Relaxed structures: Pmn21 AgCd2GaS4(100) on Fm-3m SrCl2(110)

3 cells of AgCd2GaS4(100) on 4 of SrCl2(110), with [010] along [001]; the film is strained by +0.9% and −0.7% in the plane and +0.0% along its normal. The learned potential PET-MAD placed the film on the substrate, for up to three pairs of terminations. DFT then relaxed up to 6 Å on each side of the interface, with the rest of the substrate held and the rest of the film rigid, and the same atoms of each slab alone.

The interface (18 Ag, 36 Cd, 64 Cl, 18 Ga, 72 S and 32 Sr atoms), relaxed in r2SCAN+rVV10:
240
Lattice="0 6.9622 0 -19.6919 0 0 0 0 56" pbc="T T F"
Cl -14.771 1.791 6.552
Cl -9.848 1.791 6.552
Cl -4.925 1.791 6.552
Cl -0.002 1.791 6.552
Cl -14.771 5.178 6.557
Cl -9.848 5.178 6.557
Cl -4.925 5.178 6.557
Cl -0.003 5.178 6.557
Sr -17.235 3.483 6.866
Sr -12.312 3.483 6.866
Sr -7.389 3.483 6.866
Sr -2.466 3.483 6.866
Sr -14.768 0.003 8.976
Sr -9.845 0.003 8.976
Sr -4.922 0.003 8.976
Sr 0.001 0.003 8.976
Cl -17.23 1.719 9.13
Cl -12.307 1.719 9.13
Cl -7.384 1.719 9.13
Cl -2.461 1.719 9.13
Cl -17.229 5.247 9.133
Cl -12.306 5.247 9.133
Cl -7.383 5.247 9.133
Cl -2.46 5.247 9.133
Cl -14.769 1.74 11.556
Cl -9.846 1.74 11.556
Cl -4.923 1.74 11.556
Cl 0 1.74 11.556
Sr -17.23 3.481 11.556
Sr -12.307 3.481 11.556
Sr -7.385 3.481 11.556
Sr -2.462 3.481 11.556
Cl -14.769 5.222 11.556
Cl -9.846 5.222 11.556
Cl -4.923 5.222 11.556
Cl 0 5.222 11.556
Sr -14.769 0 14.018
Sr -9.846 0 14.018
Sr -4.923 0 14.018
Sr 0 0 14.018
Cl -17.23 1.74 14.018
Cl -12.307 1.74 14.018
Cl -7.385 1.74 14.018
Cl -2.462 1.74 14.018
Cl -17.23 5.222 14.018
Cl -12.307 5.222 14.018
Cl -7.385 5.222 14.018
Cl -2.462 5.222 14.018
Cl -14.769 1.74 16.479
Cl -9.846 1.74 16.479
Cl -4.923 1.74 16.479
Cl 0 1.74 16.479
Sr -17.23 3.481 16.479
Sr -12.307 3.481 16.479
Sr -7.385 3.481 16.479
Sr -2.462 3.481 16.479
Cl -14.769 5.222 16.479
Cl -9.846 5.222 16.479
Cl -4.923 5.222 16.479
Cl 0 5.222 16.479
Sr -14.769 0 18.941
Sr -9.846 0 18.941
Sr -4.923 0 18.941
Sr 0 0 18.941
Cl -17.23 1.74 18.941
Cl -12.307 1.74 18.941
Cl -7.385 1.74 18.941
Cl -2.462 1.74 18.941
Cl -17.23 5.222 18.941
Cl -12.307 5.222 18.941
Cl -7.385 5.222 18.941
Cl -2.462 5.222 18.941
Cl -5.02 1.846 21.231
Cl -19.681 1.778 21.337
Cl -14.665 2.056 21.3
Cl -9.719 5.336 21.336
Cl -9.843 1.863 21.357
Sr -2.454 3.396 21.353
Sr -17.238 3.454 21.367
Sr -12.189 3.64 21.474
Sr -7.4 3.615 21.453
Cl -4.772 5.259 21.541
Cl -15.185 5.545 21.551
Cl -19.674 5.257 21.719
Cl -12.25 5.872 23.24
Cl -2.634 1.394 23.436
Sr -5.246 0.149 23.689
Sr -9.828 0.328 23.833
Sr -14.522 0.508 23.752
Cl -17.268 1.709 23.778
Cl -7.326 2.03 23.845
Sr -0.062 0.239 24
Cl -7.565 5.445 23.97
Cl -12.132 2.231 24.168
Cl -1.783 4.964 24.916
Cl -15.001 4.823 25.075
S -18.089 5.76 26.401
S -4.807 5.92 26.446
S -11.31 5.665 26.542
S -15.004 1.045 26.643
S -1.675 1.148 26.619
S -8.553 1.091 26.73
Ga -15.881 5.935 26.824
Ga -2.584 6.075 26.792
Ag -12.553 0.821 27.046
Ag -6.125 0.919 27.237
Ag -18.98 0.875 27.377
Ga -9.392 6.163 27.444
Cd -15.686 2.424 28.598
Cd -2.54 2.442 28.561
Cd -12.585 4.934 28.618
S -1.908 4.903 28.61
Cd -19.062 4.972 28.597
Cd -5.703 4.993 28.616
Cd -9.266 2.495 28.703
S -15.099 4.884 28.68
S -11.778 2.486 28.836
S -8.27 4.817 28.771
S -5.086 2.522 28.854
S -18.21 2.579 28.95
S -14.724 1.466 30.745
S -8.141 1.475 30.74
Ga -5.86 1.481 30.741
S -1.593 1.513 30.725
S -11.723 6.239 30.677
S -18.313 6.261 30.694
S -5.112 6.284 30.724
Ga -12.457 1.45 30.754
Ga -19.015 1.469 30.767
Ag -15.79 6.127 30.806
Ag -9.206 6.129 30.789
Ag -2.561 6.13 30.765
S -18.264 2.502 32.636
S -11.7 2.502 32.636
S -5.136 2.502 32.636
Cd -19.001 4.935 32.748
Cd -12.437 4.935 32.748
Cd -5.873 4.935 32.748
Cd -15.723 2.515 32.794
Cd -9.159 2.515 32.794
Cd -2.595 2.515 32.794
S -14.979 4.945 32.909
S -8.415 4.945 32.909
S -1.851 4.945 32.909
S -14.98 1.172 34.804
S -8.416 1.172 34.804
S -1.852 1.172 34.804
Ag -18.999 1.359 34.809
Ag -12.435 1.359 34.809
Ag -5.871 1.359 34.809
S -17.99 5.974 34.807
Ga -15.713 5.976 34.806
S -11.426 5.974 34.807
Ga -9.149 5.976 34.806
S -4.862 5.974 34.807
Ga -2.585 5.976 34.806
S -14.983 4.948 36.706
S -8.419 4.948 36.706
S -1.855 4.948 36.706
Cd -15.719 2.516 36.815
Cd -9.155 2.516 36.815
Cd -2.591 2.516 36.815
Cd -19.006 4.933 36.863
Cd -12.442 4.933 36.863
Cd -5.878 4.933 36.863
S -18.263 2.503 36.976
S -11.699 2.503 36.976
S -5.135 2.503 36.976
Ga -18.998 1.474 38.873
S -14.712 1.474 38.873
Ga -12.434 1.474 38.873
S -8.148 1.474 38.873
Ga -5.87 1.474 38.873
S -1.584 1.474 38.873
Ag -15.717 6.088 38.88
Ag -9.153 6.088 38.88
Ag -2.589 6.088 38.88
S -18.264 6.279 38.873
S -11.7 6.279 38.873
S -5.136 6.279 38.873
S -18.264 2.502 40.772
S -11.7 2.502 40.772
S -5.136 2.502 40.772
Cd -15.723 2.515 40.931
Cd -9.159 2.515 40.931
Cd -2.595 2.515 40.931
Cd -19.001 4.935 40.885
Cd -12.437 4.935 40.885
Cd -5.873 4.935 40.885
S -14.979 4.945 41.046
S -8.415 4.945 41.046
S -1.851 4.945 41.046
S -14.98 1.172 42.94
S -8.416 1.172 42.94
S -1.852 1.172 42.94
Ag -18.999 1.359 42.945
Ag -12.435 1.359 42.945
Ag -5.871 1.359 42.945
S -17.99 5.974 42.944
Ga -15.713 5.976 42.943
S -11.426 5.974 42.944
Ga -9.149 5.976 42.943
S -4.862 5.974 42.944
Ga -2.585 5.976 42.943
S -14.996 4.93 44.843
S -8.432 4.93 44.843
S -1.868 4.93 44.843
Cd -15.753 2.484 44.936
Cd -9.189 2.484 44.936
Cd -2.625 2.484 44.936
Cd -19.013 4.976 45.004
Cd -12.449 4.976 45.004
Cd -5.885 4.976 45.004
S -18.294 2.534 45.099
S -11.73 2.534 45.099
S -5.166 2.534 45.099
S -14.774 1.448 47.015
S -8.21 1.448 47.015
S -1.646 1.448 47.015
Ga -19.044 1.508 47.01
Ga -12.48 1.508 47.01
Ga -5.917 1.508 47.01
S -18.233 6.318 47.005
S -11.669 6.318 47.005
S -5.105 6.318 47.005
Ag -15.64 5.921 47.111
Ag -9.076 5.921 47.111
Ag -2.512 5.921 47.111
Cd -15.937 3.091 48.52
Cd -9.373 3.091 48.52
Cd -2.809 3.091 48.52
Cd -19.44 4.788 48.596
Cd -12.876 4.788 48.596
Cd -6.312 4.788 48.596
S -18.343 2.544 48.89
S -11.779 2.544 48.89
S -5.215 2.544 48.89
S -15.104 5.166 49.451
S -8.54 5.166 49.451
S -1.976 5.166 49.451

The strained slab of Pmn21 AgCd2GaS4(100) alone (18 Ag, 36 Cd, 18 Ga and 72 S atoms), relaxed in r2SCAN+rVV10:
144
Lattice="0 6.9622 0 -19.6919 0 0 0 0 36" pbc="T T F"
S -17.958 5.754 6.513
S -11.394 5.757 6.513
S -4.83 5.754 6.511
S -15.014 1.205 6.614
S -8.449 1.207 6.612
S -1.885 1.204 6.614
Ag -19.191 0.832 7.237
Ag -12.627 0.834 7.239
Ag -6.061 0.833 7.236
Ga -15.984 6.317 7.241
Ga -9.418 6.319 7.241
Ga -2.856 6.316 7.241
Cd -15.733 2.518 8.63
Cd -9.167 2.517 8.63
Cd -2.603 2.517 8.63
S -14.971 4.947 8.69
S -8.405 4.945 8.688
S -1.841 4.946 8.69
Cd -18.97 4.963 8.677
Cd -12.406 4.963 8.676
Cd -5.842 4.962 8.675
S -18.271 2.511 8.897
S -11.706 2.512 8.898
S -5.142 2.511 8.896
Ga -19.005 1.479 10.785
S -14.719 1.535 10.755
Ga -12.442 1.48 10.786
S -8.156 1.533 10.756
Ga -5.879 1.481 10.786
S -1.591 1.534 10.756
Ag -15.735 6.171 10.841
Ag -9.171 6.169 10.839
Ag -2.608 6.17 10.841
S -18.275 6.274 10.759
S -11.71 6.275 10.759
S -5.148 6.274 10.759
S -18.265 2.511 12.673
S -11.701 2.511 12.673
S -5.137 2.511 12.673
Cd -15.724 2.524 12.832
Cd -9.16 2.524 12.832
Cd -2.596 2.524 12.832
Cd -19.001 4.945 12.786
Cd -12.437 4.945 12.786
Cd -5.873 4.945 12.786
S -14.98 4.955 12.947
S -8.416 4.955 12.947
S -1.852 4.955 12.947
S -14.98 1.181 14.841
S -8.416 1.181 14.841
S -1.852 1.181 14.841
Ag -18.999 1.369 14.846
Ag -12.435 1.369 14.846
Ag -5.872 1.369 14.846
S -17.99 5.983 14.845
Ga -15.713 5.986 14.844
S -11.426 5.983 14.845
Ga -9.149 5.986 14.844
S -4.862 5.983 14.845
Ga -2.585 5.986 14.844
S -14.983 4.958 16.743
S -8.419 4.958 16.743
S -1.855 4.958 16.743
Cd -15.719 2.525 16.853
Cd -9.155 2.525 16.853
Cd -2.591 2.525 16.853
Cd -19.006 4.942 16.9
Cd -12.442 4.942 16.9
Cd -5.878 4.942 16.9
S -18.263 2.512 17.014
S -11.699 2.512 17.014
S -5.135 2.512 17.014
Ga -18.998 1.484 18.911
S -14.712 1.484 18.911
Ga -12.435 1.484 18.911
S -8.148 1.484 18.911
Ga -5.87 1.484 18.911
S -1.584 1.484 18.911
Ag -15.717 6.098 18.917
Ag -9.153 6.098 18.917
Ag -2.589 6.098 18.917
S -18.264 6.289 18.911
S -11.7 6.289 18.911
S -5.136 6.289 18.911
S -18.265 2.511 20.81
S -11.701 2.511 20.81
S -5.137 2.511 20.81
Cd -19.001 4.945 20.923
Cd -12.437 4.945 20.923
Cd -5.873 4.945 20.923
Cd -15.724 2.524 20.968
Cd -9.16 2.524 20.968
Cd -2.596 2.524 20.968
S -14.98 4.955 21.083
S -8.416 4.955 21.083
S -1.852 4.955 21.083
S -14.98 1.181 22.978
S -8.416 1.181 22.978
S -1.852 1.181 22.978
Ag -18.999 1.369 22.983
Ag -12.435 1.369 22.983
Ag -5.872 1.369 22.983
S -17.99 5.983 22.981
Ga -15.713 5.986 22.98
S -11.426 5.983 22.981
Ga -9.149 5.986 22.98
S -4.862 5.983 22.981
Ga -2.585 5.986 22.98
S -14.996 4.939 24.881
S -8.432 4.939 24.881
S -1.868 4.939 24.881
Cd -15.753 2.494 24.974
Cd -9.189 2.494 24.974
Cd -2.625 2.494 24.974
Cd -19.013 4.986 25.042
Cd -12.449 4.986 25.042
Cd -5.885 4.986 25.042
S -18.294 2.544 25.137
S -11.73 2.544 25.137
S -5.167 2.544 25.137
Ga -19.045 1.517 27.048
Ga -12.481 1.517 27.048
Ga -5.917 1.517 27.048
S -18.233 6.328 27.042
S -11.669 6.328 27.042
S -5.105 6.328 27.042
S -14.774 1.458 27.053
S -8.21 1.458 27.053
S -1.647 1.458 27.053
Ag -15.64 5.931 27.149
Ag -9.076 5.931 27.149
Ag -2.512 5.931 27.149
Cd -15.937 3.101 28.558
Cd -9.373 3.101 28.558
Cd -2.809 3.101 28.558
Cd -19.441 4.798 28.634
Cd -12.877 4.798 28.634
Cd -6.312 4.798 28.634
S -18.343 2.554 28.927
S -11.78 2.554 28.927
S -5.216 2.554 28.927
S -15.104 5.175 29.489
S -8.54 5.175 29.489
S -1.976 5.175 29.489

The interface (18 Ag, 36 Cd, 64 Cl, 18 Ga, 72 S and 32 Sr atoms), relaxed in r2SCAN+rVV10:
240
Lattice="0 6.9622 0 -19.6919 0 0 0 0 56" pbc="T T F"
Cl -14.771 1.791 6.706
Cl -9.848 1.791 6.706
Cl -4.925 1.791 6.706
Cl -0.002 1.791 6.706
Cl -14.771 5.178 6.71
Cl -9.848 5.178 6.71
Cl -4.925 5.178 6.71
Cl -0.003 5.178 6.71
Sr -17.235 3.483 7.019
Sr -12.312 3.483 7.019
Sr -7.389 3.483 7.019
Sr -2.466 3.483 7.019
Sr -14.768 0.003 9.129
Sr -9.845 0.003 9.129
Sr -4.922 0.003 9.129
Sr 0.001 0.003 9.129
Cl -17.23 1.719 9.284
Cl -12.307 1.719 9.284
Cl -7.384 1.719 9.284
Cl -2.461 1.719 9.284
Cl -17.229 5.247 9.287
Cl -12.306 5.247 9.287
Cl -7.383 5.247 9.287
Cl -2.46 5.247 9.287
Cl -14.769 1.74 11.71
Cl -9.846 1.74 11.71
Cl -4.923 1.74 11.71
Cl 0 1.74 11.71
Sr -17.23 3.481 11.71
Sr -12.307 3.481 11.71
Sr -7.385 3.481 11.71
Sr -2.462 3.481 11.71
Cl -14.769 5.222 11.71
Cl -9.846 5.222 11.71
Cl -4.923 5.222 11.71
Cl 0 5.222 11.71
Sr -14.769 0 14.171
Sr -9.846 0 14.171
Sr -4.923 0 14.171
Sr 0 0 14.171
Cl -17.23 1.74 14.171
Cl -12.307 1.74 14.171
Cl -7.385 1.74 14.171
Cl -2.462 1.74 14.171
Cl -17.23 5.222 14.171
Cl -12.307 5.222 14.171
Cl -7.385 5.222 14.171
Cl -2.462 5.222 14.171
Cl -14.769 1.74 16.633
Cl -9.846 1.74 16.633
Cl -4.923 1.74 16.633
Cl 0 1.74 16.633
Sr -17.23 3.481 16.633
Sr -12.307 3.481 16.633
Sr -7.385 3.481 16.633
Sr -2.462 3.481 16.633
Cl -14.769 5.222 16.633
Cl -9.846 5.222 16.633
Cl -4.923 5.222 16.633
Cl 0 5.222 16.633
Sr -14.769 0 19.094
Sr -9.846 0 19.094
Sr -4.923 0 19.094
Sr 0 0 19.094
Cl -17.23 1.74 19.094
Cl -12.307 1.74 19.094
Cl -7.385 1.74 19.094
Cl -2.462 1.74 19.094
Cl -17.23 5.222 19.094
Cl -12.307 5.222 19.094
Cl -7.385 5.222 19.094
Cl -2.462 5.222 19.094
Cl -9.931 1.728 21.406
Cl -4.916 1.826 21.386
Cl -0.05 2.507 21.483
Sr -17.082 3.535 21.532
Cl -14.689 5.178 21.538
Cl -14.624 1.793 21.637
Sr -7.442 3.43 21.552
Sr -2.696 3.635 21.6
Cl -9.807 5.224 21.615
Cl -5.156 5.254 21.588
Sr -12.195 3.557 21.755
Cl -17.899 6.395 22.163
Cl -2.077 6.423 22.316
Cl -7.313 1.632 23.707
Sr -15.443 6.961 23.735
Sr -4.779 0.149 23.796
Sr -9.707 0.048 23.881
Sr -0.186 0.887 23.974
Cl -12.718 6.014 24.217
Cl -17.165 2.291 24.268
Cl -2.803 2.366 24.273
Cl -10.87 2.72 24.424
Cl -7.143 5.302 24.491
Cl -19.582 5.12 24.881
S -16.224 5.928 26.323
S -3.491 6.014 26.296
S -10.066 6.336 26.644
S -13.352 1.74 26.789
S -6.521 1.613 26.939
Cd -10.837 1.736 26.898
Cd -1.101 5.882 26.938
Cd -13.786 6.219 26.906
Cd -7.61 6.263 26.945
S -0.033 1.339 26.999
Cd -17.215 1.085 27.101
Cd -4.093 1.185 27.315
Ag -17.056 5.166 28.589
Ga -13.97 2.646 28.749
S -16.255 2.695 28.749
S -6.537 4.842 28.735
Ag -3.988 5.19 28.653
Ga -0.705 2.56 28.803
Ga -7.297 2.679 28.765
S -9.583 2.829 28.767
S -2.983 2.778 28.805
S -19.604 4.703 28.791
S -13.08 4.77 28.797
Ag -10.515 5.221 28.843
S -13.174 1.643 30.643
S -0.026 1.567 30.727
S -6.58 1.666 30.688
Cd -0.754 6.091 30.729
Cd -7.291 6.176 30.743
Cd -10.631 1.74 30.787
Cd -4.05 1.69 30.846
Cd -13.885 6.165 30.753
Cd -17.181 1.66 30.857
S -16.427 6.183 30.896
S -3.292 6.207 30.907
S -9.82 6.292 31.001
Ag -13.858 2.829 32.833
Ag -7.294 2.829 32.833
Ag -0.73 2.829 32.833
S -16.404 3.02 32.826
S -9.841 3.02 32.826
S -3.277 3.02 32.826
S -19.416 5.176 32.826
Ga -17.139 5.177 32.826
S -12.852 5.176 32.826
Ga -10.575 5.177 32.826
S -6.288 5.176 32.826
Ga -4.011 5.177 32.826
S -16.405 6.204 34.725
S -9.841 6.204 34.725
S -3.277 6.204 34.725
Cd -17.141 1.676 34.838
Cd -10.577 1.676 34.838
Cd -4.013 1.676 34.838
Cd -13.864 6.217 34.884
Cd -7.3 6.217 34.884
Cd -0.736 6.217 34.884
S -19.684 1.686 34.999
S -13.12 1.686 34.999
S -6.556 1.686 34.999
S -16.13 2.714 36.897
Ga -13.853 2.716 36.896
S -9.566 2.714 36.897
Ga -7.289 2.716 36.896
S -3.002 2.714 36.897
Ga -0.725 2.716 36.896
S -19.684 4.874 36.894
S -13.12 4.874 36.894
S -6.556 4.874 36.894
Ag -17.14 5.062 36.898
Ag -10.576 5.062 36.898
Ag -4.012 5.062 36.898
S -19.687 1.688 38.795
S -13.123 1.688 38.795
S -6.559 1.688 38.795
Cd -13.859 6.218 38.905
Cd -7.295 6.218 38.905
Cd -0.731 6.218 38.905
Cd -17.146 1.673 38.952
Cd -10.582 1.673 38.952
Cd -4.019 1.673 38.952
S -16.403 6.205 39.066
S -9.839 6.205 39.066
S -3.275 6.205 39.066
Ag -13.858 2.829 40.969
Ag -7.294 2.829 40.969
Ag -0.73 2.829 40.969
S -16.404 3.02 40.963
S -9.841 3.02 40.963
S -3.277 3.02 40.963
S -19.416 5.176 40.962
Ga -17.139 5.177 40.963
S -12.852 5.176 40.962
Ga -10.575 5.177 40.963
S -6.288 5.176 40.962
Ga -4.011 5.177 40.963
S -16.405 6.204 42.862
S -9.841 6.204 42.862
S -3.277 6.204 42.862
Cd -17.141 1.676 42.974
Cd -10.577 1.676 42.974
Cd -4.013 1.676 42.974
Cd -13.864 6.217 43.02
Cd -7.3 6.217 43.02
Cd -0.736 6.217 43.02
S -19.684 1.686 43.135
S -13.12 1.686 43.135
S -6.556 1.686 43.135
Ga -13.862 2.717 45.023
Ga -7.298 2.717 45.023
Ga -0.734 2.717 45.023
S -13.132 4.887 45.044
S -6.568 4.887 45.044
S -0.004 4.887 45.044
Ag -17.159 4.988 44.969
Ag -10.595 4.988 44.969
Ag -4.031 4.988 44.969
S -16.139 2.665 45.053
S -9.575 2.665 45.053
S -3.011 2.665 45.053
S -13.128 1.682 46.912
S -6.564 1.682 46.912
S 0 1.682 46.912
S -16.394 6.215 47.122
Cd -13.831 6.192 47.131
S -9.83 6.215 47.122
Cd -7.267 6.192 47.131
S -3.266 6.215 47.122
Cd -0.703 6.192 47.131
Cd -17.153 1.682 47.181
Cd -10.589 1.682 47.181
Cd -4.025 1.682 47.181
Ag -14.052 3.355 48.569
Ag -7.488 3.355 48.569
Ag -0.924 3.355 48.569
Ga -17.408 4.844 48.567
Ga -10.844 4.844 48.567
Ga -4.28 4.844 48.567
S -16.436 2.994 49.199
S -9.872 2.994 49.199
S -3.308 2.994 49.199
S -19.385 5.399 49.295
S -12.821 5.399 49.295
S -6.257 5.399 49.295

The strained slab of Pmn21 AgCd2GaS4(100) alone (18 Ag, 36 Cd, 18 Ga and 72 S atoms), relaxed in r2SCAN+rVV10:
144
Lattice="0 6.9622 0 -19.6919 0 0 0 0 36" pbc="T T F"
S -16.529 5.973 6.51
S -9.965 5.974 6.511
S -3.401 5.973 6.51
S -13.2 1.632 7.076
S -6.635 1.632 7.076
S -0.072 1.632 7.076
Cd -17.356 1.089 7.445
Cd -10.792 1.089 7.445
Cd -4.227 1.089 7.444
Cd -1.173 6.35 7.366
Cd -14.301 6.351 7.366
Cd -7.737 6.35 7.367
S -16.195 2.735 8.947
S -9.632 2.734 8.947
S -3.067 2.734 8.947
Ag -17.067 5.225 8.851
Ag -10.504 5.224 8.852
Ag -3.939 5.225 8.851
Ga -13.902 2.671 8.956
Ga -7.339 2.67 8.956
Ga -0.774 2.67 8.956
S -19.657 4.824 8.962
S -13.093 4.825 8.962
S -6.528 4.824 8.962
S -13.159 1.644 10.871
S -6.595 1.644 10.871
S -0.031 1.643 10.871
Cd -17.18 1.699 11.026
Cd -10.616 1.699 11.026
Cd -4.051 1.699 11.026
Cd -13.877 6.162 10.961
Cd -7.313 6.162 10.961
Cd -0.749 6.162 10.961
S -16.423 6.215 11.12
S -9.859 6.215 11.12
S -3.295 6.215 11.12
Ag -13.859 2.82 13.028
Ag -7.295 2.82 13.028
Ag -0.731 2.82 13.028
S -16.406 3.011 13.022
S -9.842 3.011 13.022
S -3.278 3.011 13.022
S -19.418 5.168 13.022
Ga -17.14 5.168 13.022
S -12.854 5.168 13.022
Ga -10.576 5.168 13.022
S -6.29 5.168 13.022
Ga -4.012 5.168 13.022
S -16.406 6.196 14.921
S -9.842 6.196 14.921
S -3.278 6.196 14.921
Cd -17.142 1.667 15.034
Cd -10.579 1.667 15.034
Cd -4.014 1.667 15.034
Cd -13.865 6.209 15.079
Cd -7.301 6.209 15.079
Cd -0.737 6.209 15.079
S -19.685 1.677 15.194
S -13.121 1.677 15.194
S -6.557 1.677 15.194
S -16.131 2.706 17.093
Ga -13.855 2.708 17.091
S -9.568 2.706 17.093
Ga -7.291 2.708 17.091
S -3.003 2.706 17.093
Ga -0.727 2.708 17.091
S -19.686 4.866 17.089
S -13.122 4.866 17.089
S -6.558 4.866 17.089
Ag -17.141 5.054 17.094
Ag -10.577 5.054 17.094
Ag -4.013 5.054 17.094
S -19.689 1.68 18.991
S -13.125 1.68 18.991
S -6.561 1.68 18.991
Cd -17.148 1.665 19.148
Cd -10.584 1.665 19.148
Cd -4.02 1.665 19.148
Cd -13.861 6.21 19.101
Cd -7.297 6.21 19.101
Cd -0.733 6.21 19.101
S -16.405 6.197 19.261
S -9.841 6.197 19.261
S -3.277 6.197 19.261
Ag -13.859 2.82 21.165
Ag -7.295 2.82 21.165
Ag -0.731 2.82 21.165
S -16.406 3.011 21.158
S -9.842 3.011 21.158
S -3.278 3.011 21.158
S -19.418 5.168 21.158
Ga -17.14 5.168 21.158
S -12.854 5.168 21.158
Ga -10.576 5.168 21.158
S -6.29 5.168 21.158
Ga -4.012 5.168 21.158
S -16.406 6.196 23.057
S -9.842 6.196 23.057
S -3.278 6.196 23.057
Cd -17.142 1.667 23.17
Cd -10.579 1.667 23.17
Cd -4.014 1.667 23.17
Cd -13.865 6.209 23.216
Cd -7.301 6.209 23.216
Cd -0.737 6.209 23.216
S -19.685 1.677 23.331
S -13.121 1.677 23.331
S -6.557 1.677 23.331
S -16.14 2.656 25.248
Ga -13.863 2.709 25.219
S -9.576 2.656 25.248
Ga -7.299 2.709 25.219
S -3.013 2.656 25.248
Ga -0.735 2.709 25.219
S -13.133 4.878 25.24
S -6.569 4.878 25.24
S -0.005 4.878 25.24
Ag -17.16 4.979 25.165
Ag -10.596 4.979 25.165
Ag -4.032 4.979 25.165
S -13.13 1.674 27.108
S -6.566 1.674 27.108
S -0.001 1.674 27.108
S -16.395 6.207 27.317
Cd -13.832 6.184 27.326
S -9.831 6.207 27.317
Cd -7.268 6.184 27.326
S -3.267 6.207 27.317
Cd -0.704 6.184 27.326
Cd -17.154 1.673 27.377
Cd -10.591 1.673 27.377
Cd -4.027 1.673 27.377
Ag -14.053 3.347 28.765
Ag -7.489 3.347 28.765
Ag -0.925 3.347 28.765
Ga -17.409 4.835 28.763
Ga -10.845 4.835 28.763
Ga -4.281 4.835 28.763
S -16.437 2.986 29.395
S -9.873 2.986 29.395
S -3.309 2.986 29.395
S -19.386 5.391 29.491
S -12.822 5.391 29.491
S -6.258 5.391 29.491
